Relaxed structures from a DFT study of C on Si's site next to Ge on Si's site in Si3N4 (P63/m)

They can include metastable forms, forms that only their symmetry keeps from distorting, and reference structures, such as a clean host or a free molecule. Many lattices were held, and may come from another functional. Learned potentials proposed many of the starting structures, and made any amorphous part.

A supercell with the defect (1 C, 1 Ge, 96 N and 70 Si atoms), relaxed in r2SCAN:
168
Lattice="0 -13.173 0 11.4082 -6.5865 0 -3.8027 6.5865 11.6245" pbc="T T T"
N 8.607 -15.318 0.731
Si 5.324 -14.629 0.729
Si 10.023 -14.311 0.734
N 5.248 -12.92 0.729
N 1.354 -11.195 0.723
N 8.971 -11.195 0.734
Si -0.225 -10.488 0.723
Si 7.39 -10.483 0.732
N -0.008 -8.772 0.727
N 4.818 -8.778 0.722
N 7.61 -8.767 0.724
Si 1.589 -8.102 0.724
Si 9.204 -8.087 0.724
Si 6.214 -7.736 0.718
N 1.401 -6.374 0.725
N 8.992 -6.366 0.723
N 5.189 -4.57 0.719
Ge 3.497 -3.819 0.722
N 1.177 -2.107 0.725
N 3.647 -1.981 0.726
C 2.402 -1.144 0.725
N 2.363 -13.474 2.005
Si 2.201 -11.72 2.125
N 10.375 -17.578 2.168
Si 7.788 -15.825 2.174
N 6.185 -15.141 2.16
N 10.013 -13.362 2.194
Si 5.19 -12.002 2.186
Si 9.817 -11.632 2.186
N 3.782 -10.999 2.176
N 6.585 -10.976 2.191
Si 4.002 -9.276 2.178
N 2.425 -8.552 2.179
N 10.07 -8.528 2.16
N 6.179 -6.782 2.17
Si 1.347 -5.439 2.192
Si 8.97 -5.417 2.174
Si 6 -5.052 2.175
N -0.002 -4.355 2.154
N 7.593 -4.373 2.183
Si 0.264 -2.635 2.157
N 2.734 -4.429 2.263
Si 2.43 -1.18 3.549
N 8.605 -15.325 3.628
Si 5.388 -14.693 3.632
Si 10.029 -14.329 3.644
N 5.209 -12.967 3.63
N 1.37 -11.269 3.59
N 8.984 -11.198 3.646
Si -0.204 -10.522 3.612
Si 7.401 -10.487 3.641
N -0.001 -8.8 3.633
N 4.822 -8.769 3.628
N 7.616 -8.771 3.622
Si 1.585 -8.112 3.633
Si 9.212 -8.097 3.617
Si 6.223 -7.738 3.623
N 1.377 -6.391 3.643
N 9.008 -6.375 3.621
N 5.176 -4.619 3.642
N 1.024 -2.172 3.629
N 3.807 -2.213 3.616
Si 3.59 -3.926 3.664
N 2.415 -0.222 5.022
Si 5.187 -12.018 5.085
Si 2.22 -11.674 5.052
N 3.804 -10.979 5.077
N 6.592 -10.999 5.091
Si 4.015 -9.263 5.085
N 2.427 -8.561 5.085
N -1.402 -6.799 5.11
N 6.197 -6.795 5.084
Si 1.376 -5.438 5.095
Si 8.985 -5.432 5.076
Si -1.59 -5.074 5.1
Si 6.018 -5.069 5.089
N 0 -4.391 5.084
N 2.784 -4.425 5.11
N 7.609 -4.386 5.088
Si 0.212 -2.674 5.075
Si 7.816 -2.667 5.087
N -1.37 -1.966 5.075
N 6.229 -1.968 5.085
N -1.015 2.167 5.067
N 8.625 -15.344 6.546
N 5.212 -12.968 6.539
N 1.382 -11.22 6.507
Si -0.203 -10.512 6.514
Si 7.401 -10.506 6.548
N 0.004 -8.794 6.545
N 4.82 -8.761 6.542
N 7.608 -8.789 6.536
Si 1.592 -8.111 6.542
Si 9.197 -8.109 6.529
Si 6.226 -7.745 6.539
N 1.406 -6.386 6.548
N 9.007 -6.386 6.526
N 5.183 -4.62 6.546
N 1.02 -2.173 6.526
N 3.807 -2.202 6.532
Si 5.396 -1.52 6.542
Si 2.428 -1.159 6.5
N 8.984 -11.22 6.561
Si -1.373 -7.747 6.574
Si 3.597 -3.919 6.551
Si 5.184 -12.018 7.992
N 3.805 -10.975 7.986
N 6.591 -11.004 7.998
Si 4.012 -9.257 7.998
N 2.424 -8.559 7.998
N 6.199 -6.796 7.995
Si 1.382 -5.433 7.999
Si -1.585 -5.087 8.018
Si 6.017 -5.07 7.999
N 0.001 -4.391 7.993
N 2.787 -4.412 8.003
N 7.607 -4.39 7.999
Si 0.213 -2.673 7.983
Si 7.819 -2.673 7.998
N -1.376 -1.973 7.986
N 6.236 -1.963 7.997
N 2.397 -0.212 7.964
Si -2.426 1.149 7.979
Si 2.216 1.513 7.97
N -1.016 2.159 7.957
N -1.387 -6.809 8.052
N 7.604 -8.8 9.446
Si 3.597 -3.9 9.449
N 1.02 -2.181 9.44
N 3.813 -2.184 9.449
Si -2.217 -1.525 9.439
Si 2.421 -1.15 9.432
N -2.426 0.195 9.431
N 5.207 0.212 9.448
N 1.374 1.963 9.419
Si -0.212 2.659 9.404
N -2.778 4.415 9.445
Si 7.401 -10.521 9.456
N 0.003 -8.801 9.46
N 4.802 -8.741 9.459
Si 1.584 -8.108 9.451
Si -1.372 -7.766 9.526
Si 6.225 -7.743 9.453
N 1.405 -6.382 9.454
N -2.433 -4.683 9.48
N 5.182 -4.607 9.451
Si 5.41 -1.51 9.455
N -1.068 2.156 10.805
Si 5.167 -12.004 10.896
N 3.79 -10.96 10.892
N 6.573 -10.991 10.901
Si 3.984 -9.24 10.911
N 2.381 -8.555 10.922
N 6.209 -6.775 10.901
Si 1.386 -5.416 10.897
Si -1.602 -5.133 10.946
Si 6.015 -5.044 10.908
N -0.021 -4.412 10.895
N 2.781 -4.389 10.897
N 7.604 -4.355 10.928
Si 0.199 -2.689 10.891
N -1.378 -1.966 10.893
N 6.267 -1.941 10.911
N 2.377 -0.196 10.889
Si -2.456 1.147 10.882
Si 2.198 1.534 10.888
Si -3.539 3.952 10.916
N -1.44 -6.887 11.069
